Relaxed surfaces of CuGeAsTe (R3m)

Miller indices refer to the conventional cell with roughly a = 4.2 Å, c = 20.4 Å. A slab's termination, or an adsorbate's site, needn't be the most stable one. Unless it was free, the lattice is the bulk crystal's, which may come from another functional.

A (11-20) slab (4 As, 4 Cu, 4 Ge and 4 Te atoms), relaxed in RPBE with the first 8 atoms held:
16
Lattice="7.2724 0 0 -2.4396 6.8756 0 0 0 20.5782" pbc="T T F"
Te 6.128 0.884 9.236
Cu -1.215 3.439 9.236
As 1.053 4.244 9.236
Ge 1.161 6.863 9.236
Cu 0.005 0.002 11.342
As 2.273 0.807 11.342
Ge 2.381 3.425 11.342
Te 4.908 4.322 11.342
Te 4.899 4.125 6.845
As 2.451 0.733 7.145
Cu -2.047 6.525 7.625
Ge 2.673 3.129 7.676
Ge 1.453 6.567 12.902
Cu -0.827 3.087 12.954
As 1.232 4.171 13.433
Te 6.119 0.687 13.733

A (11-20) slab with H added as an adsorbate (4 As, 4 Cu, 4 Ge, 1 H and 4 Te atoms), relaxed in RPBE with the first 8 atoms held:
17
Lattice="7.2724 0 0 -2.4396 6.8756 0 0 0 20.5782" pbc="T T F"
Te 4.899 4.125 5.595
As 2.451 0.733 5.895
Ge 2.673 3.129 6.426
Cu -2.047 6.525 6.375
Te 6.128 0.884 7.986
Cu -1.215 3.439 7.986
As 1.053 4.244 7.986
Ge 1.161 6.863 7.986
As 2.278 0.767 10.036
Ge 2.383 3.385 10.098
Te 4.912 4.336 10.118
Cu 7.218 0.085 10.239
Cu -0.884 3.049 11.749
Ge 1.193 6.646 11.939
As 1.184 4.151 12.121
Te 6.074 0.648 12.501
H 2.769 0.176 13.18

A (11-20) slab with H added as an adsorbate (4 As, 4 Cu, 4 Ge, 1 H and 4 Te atoms), relaxed in RPBE with the first 8 atoms held:
17
Lattice="7.2724 0 0 -2.4396 6.8756 0 0 0 20.5782" pbc="T T F"
Te 4.899 4.125 5.595
As 2.451 0.733 5.895
Ge 2.673 3.129 6.426
Cu -2.047 6.525 6.375
Te 6.128 0.884 7.986
Cu -1.215 3.439 7.986
As 1.053 4.244 7.986
Ge 1.161 6.863 7.986
Ge 2.404 3.344 10.008
As 2.313 0.76 10.078
Te 4.871 4.321 10.119
Cu 7.233 0.086 10.204
Cu -0.968 2.97 11.75
As 0.997 4.341 11.879
Ge 3.556 0.019 12.244
Te 6.168 0.59 12.53
H 1.949 3.932 13.012

A (11-20) slab (4 As, 4 Cu, 4 Ge and 4 Te atoms), relaxed in RPBE with the first 8 atoms held:
16
Lattice="7.2724 0 0 -2.4396 6.8756 0 0 0 20.5782" pbc="T T F"
Te 4.899 4.125 5.595
As 2.451 0.733 5.895
Ge 2.673 3.129 6.426
Cu -2.047 6.525 6.375
Te 6.128 0.884 7.986
Cu -1.215 3.439 7.986
As 1.053 4.244 7.986
Ge 1.161 6.863 7.986
As 2.245 0.808 10.078
Ge 2.42 3.433 10.077
Te 4.928 4.355 10.116
Cu 7.134 0.086 10.276
Ge 1.48 6.582 11.599
Cu -0.808 3.112 11.717
As 1.266 4.187 12.162
Te 6.064 0.76 12.608
